Relaxed structures: Fm-3m PbSe(111) on Pnnm FeP2(010)

6 cells of PbSe(111) on 7 of FeP2(010), with [11-2] along [10-2]; the film is strained by −0.2% and −4.7% in the plane and +3.2% along its normal. The learned potential PET-MAD placed the film on the substrate, for up to three pairs of terminations. DFT then relaxed up to 6 Å on each side of the interface, with the rest of the substrate held and the rest of the film rigid, and the same atoms of each slab alone.

The interface (56 Fe, 112 P, 42 Pb and 42 Se atoms), relaxed in r2SCAN+rVV10:
252
Lattice="-5.4215 4.9182 0 -8.1323 -9.8365 0 0 0 61.44" pbc="T T F"
P -10.842 -5.731 6.646
P -8.131 -5.731 6.646
P -5.42 -5.731 6.646
P -8.131 -0.813 6.646
P -5.42 -0.813 6.646
P -2.709 -0.813 6.646
P -5.42 4.105 6.646
Fe -9.489 -7.296 7.48
Fe -6.778 -7.296 7.48
Fe -9.489 -2.378 7.48
Fe -6.778 -2.378 7.48
Fe -4.067 -2.378 7.48
Fe -6.778 2.54 7.48
Fe -4.067 2.54 7.48
P -8.132 -8.938 8.092
P -10.842 -4.019 8.092
P -8.132 -4.019 8.092
P -5.421 -4.019 8.092
P -8.132 0.899 8.092
P -5.421 0.899 8.092
P -2.71 0.899 8.092
P -9.488 -6.527 9.463
P -6.777 -6.527 9.463
P -9.488 -1.609 9.463
P -6.777 -1.609 9.463
P -4.066 -1.609 9.463
P -1.356 -1.609 9.463
P -4.066 3.309 9.463
Fe -8.132 -9.831 10.178
Fe -10.842 -4.913 10.178
Fe -8.132 -4.913 10.178
Fe -5.421 -4.913 10.178
Fe -8.132 0.005 10.178
Fe -5.421 0.005 10.178
Fe -2.71 0.005 10.178
P -9.487 -8.23 10.908
P -12.197 -3.312 10.908
P -9.487 -3.312 10.908
P -6.776 -3.312 10.908
P -4.065 -3.312 10.908
P -6.776 1.606 10.908
P -4.065 1.606 10.908
P -10.843 -5.758 12.234
P -8.132 -5.758 12.234
P -5.421 -5.758 12.234
P -8.132 -0.84 12.234
P -5.421 -0.84 12.234
P -2.711 -0.84 12.234
P -5.421 4.078 12.234
Fe -9.488 -7.377 12.969
Fe -6.777 -7.377 12.969
Fe -9.488 -2.459 12.969
Fe -6.777 -2.459 12.969
Fe -4.066 -2.459 12.969
Fe -6.777 2.459 12.969
Fe -4.066 2.459 12.969
P -8.132 -8.996 13.703
P -10.843 -4.078 13.703
P -8.132 -4.078 13.703
P -5.421 -4.078 13.703
P -8.132 0.84 13.703
P -5.421 0.84 13.703
P -2.711 0.84 13.703
P -9.488 -6.537 15.045
P -6.777 -6.537 15.045
P -9.488 -1.619 15.045
P -6.777 -1.619 15.045
P -4.066 -1.619 15.045
P -1.355 -1.619 15.045
P -4.066 3.299 15.045
Fe -10.843 -4.918 15.779
Fe -8.132 -4.918 15.779
Fe -5.421 -4.918 15.779
Fe -8.132 0 15.779
Fe -5.421 0 15.779
Fe -2.711 0 15.779
Fe 0 0 15.779
P -9.488 -8.217 16.514
P -12.198 -3.299 16.514
P -9.488 -3.299 16.514
P -6.777 -3.299 16.514
P -4.066 -3.299 16.514
P -6.777 1.619 16.514
P -4.066 1.619 16.514
P -10.843 -5.758 17.855
P -8.132 -5.758 17.855
P -5.421 -5.758 17.855
P -8.132 -0.84 17.855
P -5.421 -0.84 17.855
P -2.711 -0.84 17.855
P -5.421 4.078 17.855
Fe -9.488 -7.377 18.59
Fe -6.777 -7.377 18.59
Fe -9.488 -2.459 18.59
Fe -6.777 -2.459 18.59
Fe -4.066 -2.459 18.59
Fe -6.777 2.459 18.59
Fe -4.066 2.459 18.59
P -8.132 -8.996 19.324
P -10.843 -4.078 19.324
P -8.132 -4.078 19.324
P -5.421 -4.078 19.324
P -8.132 0.84 19.324
P -5.421 0.84 19.324
P -2.711 0.84 19.324
P -9.488 -6.537 20.666
P -6.777 -6.537 20.666
P -9.488 -1.619 20.666
P -6.777 -1.619 20.666
P -4.066 -1.619 20.666
P -1.355 -1.619 20.666
P -4.066 3.299 20.666
Fe -10.843 -4.918 21.4
Fe -8.132 -4.918 21.4
Fe -5.421 -4.918 21.4
Fe -8.132 0 21.4
Fe -5.421 0 21.4
Fe -2.711 0 21.4
Fe 0 0 21.4
P -9.488 -8.217 22.135
P -12.198 -3.299 22.135
P -9.488 -3.299 22.135
P -6.777 -3.299 22.135
P -4.066 -3.299 22.135
P -6.777 1.619 22.135
P -4.066 1.619 22.135
P -10.841 -5.771 23.476
P -8.136 -5.77 23.477
P -5.425 -5.773 23.466
P -8.13 -0.855 23.472
P -5.417 -0.857 23.475
P -2.71 -0.86 23.473
P -5.421 4.059 23.475
Fe -9.486 -7.382 24.218
Fe -6.781 -7.381 24.203
Fe -9.492 -2.466 24.2
Fe -6.775 -2.468 24.214
Fe -4.064 -2.472 24.213
Fe -6.776 2.443 24.214
Fe -4.06 2.451 24.213
P -8.131 -8.997 24.934
P -10.846 -4.076 24.938
P -8.135 -4.069 24.939
P -5.421 -4.081 24.931
P -8.136 0.832 24.942
P -5.414 0.835 24.935
P -2.701 0.836 24.932
P -9.485 -6.541 26.349
P -6.797 -6.529 26.289
P -4.063 -1.651 26.327
P -9.494 -1.617 26.265
P -6.764 -1.637 26.325
P -1.351 -1.633 26.311
P -4.053 3.305 26.317
Fe -8.126 -9.801 26.91
Fe -10.849 -4.858 26.943
Fe -5.423 -4.893 26.902
Fe -8.128 -4.836 26.93
Fe -8.149 0.012 26.934
Fe -5.405 0.049 26.913
Fe -2.684 0.025 26.9
P -9.505 -3.256 27.745
P -6.817 1.562 27.742
P -4.003 1.567 27.726
P -9.465 -8.248 27.849
P -6.815 -8.194 27.789
P -6.72 -3.315 27.825
P -4.094 -3.325 27.859
Pb -8.127 -1.288 29.777
Pb -10.738 -4.815 30.074
Pb -5.425 2.183 30.154
Se -5.707 -0.449 31.074
Se -8.401 -3.808 31.311
Se -7.103 -8.087 31.429
Se -4.47 -4.743 31.422
Se -11.054 -7.18 31.621
Se -1.873 -1.308 31.635
Pb -10.273 -2.196 33.089
Pb -7.629 1.076 33.092
Pb -4.881 4.397 33.234
Pb -8.85 -6.278 33.34
Pb -6.169 -3.016 33.318
Pb -3.539 0.287 33.372
Se -6.558 -5.385 35.045
Se -9.348 -8.693 35.056
Se -10.651 -4.658 35.113
Se -3.901 -2.195 35.063
Se -7.948 -1.39 35.096
Se -5.305 1.922 35.178
Pb -7.029 -7.857 36.894
Pb -11.095 -7.037 36.894
Pb -4.318 -4.578 36.894
Pb -8.384 -3.758 36.894
Pb -1.608 -1.299 36.894
Pb -5.674 -0.479 36.894
Se -8.836 -6.217 38.725
Se -12.902 -5.398 38.725
Se -6.125 -2.938 38.725
Se -10.192 -2.119 38.725
Se -3.415 0.34 38.725
Se -7.481 1.16 38.725
Pb -9.288 -8.676 40.557
Pb -6.577 -5.397 40.557
Pb -10.643 -4.578 40.557
Pb -3.867 -2.119 40.557
Pb -7.933 -1.299 40.557
Pb -5.222 1.98 40.557
Se -7.029 -7.857 42.388
Se -11.095 -7.037 42.388
Se -4.318 -4.578 42.388
Se -8.384 -3.758 42.388
Se -1.608 -1.299 42.388
Se -5.674 -0.479 42.388
Pb -8.836 -6.217 44.22
Pb -12.902 -5.398 44.22
Pb -6.125 -2.938 44.22
Pb -10.192 -2.119 44.22
Pb -3.415 0.34 44.22
Pb -7.481 1.16 44.22
Se -9.288 -8.676 46.051
Se -6.577 -5.397 46.051
Se -10.643 -4.578 46.051
Se -3.867 -2.119 46.051
Se -7.933 -1.299 46.051
Se -5.222 1.98 46.051
Pb -7.029 -7.857 47.883
Pb -11.095 -7.037 47.883
Pb -4.318 -4.578 47.883
Pb -8.384 -3.758 47.883
Pb -1.608 -1.299 47.883
Pb -5.674 -0.479 47.883
Se -12.887 -5.304 49.674
Se -10.176 -2.026 49.674
Se -7.465 1.253 49.674
Se -8.79 -6.203 49.754
Se -6.079 -2.924 49.754
Se -3.368 0.355 49.754
Pb -9.238 -8.632 51.46
Pb -6.527 -5.353 51.46
Pb -3.817 -2.074 51.46
Pb -10.535 -4.511 51.664
Pb -7.824 -1.233 51.664
Pb -5.114 2.046 51.664
Se -11.008 -6.863 53.366
Se -8.297 -3.584 53.366
Se -5.587 -0.305 53.366
Se -6.955 -7.812 53.497
Se -4.245 -4.533 53.497
Se -1.534 -1.254 53.497
Pb -12.747 -5.37 54.886
Pb -10.036 -2.091 54.886
Pb -7.325 1.187 54.886

The strained slab of Fm-3m PbSe(111) alone (42 Pb and 42 Se atoms), relaxed in r2SCAN+rVV10:
84
Lattice="-5.4215 4.9182 0 -8.1323 -9.8365 0 0 0 38.4" pbc="T T F"
Pb -10.805 -4.66 6.792
Pb -8.094 -1.381 6.792
Pb -5.383 1.897 6.792
Se -8.423 -3.887 8.122
Se -5.712 -0.609 8.122
Se -3.001 2.67 8.122
Se -7.14 -8.05 8.265
Se -4.429 -4.771 8.265
Se -1.719 -1.493 8.265
Pb -10.301 -2.227 9.95
Pb -7.59 1.051 9.95
Pb -4.879 4.33 9.95
Pb -8.89 -6.318 10.157
Pb -6.179 -3.039 10.157
Pb -3.468 0.24 10.157
Se -9.317 -8.754 11.837
Se -6.606 -5.475 11.837
Se -3.895 -2.196 11.837
Se -10.673 -4.701 11.924
Se -7.962 -1.422 11.924
Se -5.251 1.856 11.924
Pb -7.027 -7.902 13.705
Pb -11.093 -7.083 13.705
Pb -4.316 -4.624 13.705
Pb -8.382 -3.804 13.705
Pb -1.605 -1.345 13.705
Pb -5.671 -0.525 13.705
Se -8.834 -6.263 15.536
Se -12.9 -5.443 15.536
Se -6.123 -2.984 15.536
Se -10.19 -2.164 15.536
Se -3.413 0.295 15.536
Se -7.479 1.114 15.536
Pb -9.286 -8.722 17.368
Pb -6.575 -5.443 17.368
Pb -10.641 -4.624 17.368
Pb -3.864 -2.164 17.368
Pb -7.931 -1.345 17.368
Pb -5.22 1.934 17.368
Se -7.027 -7.902 19.199
Se -11.093 -7.083 19.199
Se -4.316 -4.624 19.199
Se -8.382 -3.804 19.199
Se -1.605 -1.345 19.199
Se -5.671 -0.525 19.199
Pb -8.834 -6.263 21.031
Pb -12.9 -5.443 21.031
Pb -6.123 -2.984 21.031
Pb -10.19 -2.164 21.031
Pb -3.413 0.295 21.031
Pb -7.479 1.114 21.031
Se -9.286 -8.722 22.862
Se -6.575 -5.443 22.862
Se -10.641 -4.624 22.862
Se -3.864 -2.164 22.862
Se -7.931 -1.345 22.862
Se -5.22 1.934 22.862
Pb -7.027 -7.902 24.694
Pb -11.093 -7.083 24.694
Pb -4.316 -4.624 24.694
Pb -8.382 -3.804 24.694
Pb -1.605 -1.345 24.694
Pb -5.671 -0.525 24.694
Se -12.885 -5.35 26.485
Se -10.174 -2.071 26.485
Se -7.463 1.207 26.485
Se -8.787 -6.249 26.565
Se -6.077 -2.97 26.565
Se -3.366 0.309 26.565
Pb -9.236 -8.677 28.271
Pb -6.525 -5.399 28.271
Pb -3.814 -2.12 28.271
Pb -10.533 -4.557 28.475
Pb -7.822 -1.278 28.475
Pb -5.111 2 28.475
Se -11.006 -6.909 30.178
Se -8.295 -3.63 30.178
Se -5.584 -0.351 30.178
Se -6.953 -7.857 30.309
Se -4.242 -4.579 30.309
Se -1.532 -1.3 30.309
Pb -12.745 -5.416 31.697
Pb -10.034 -2.137 31.697
Pb -7.323 1.142 31.697
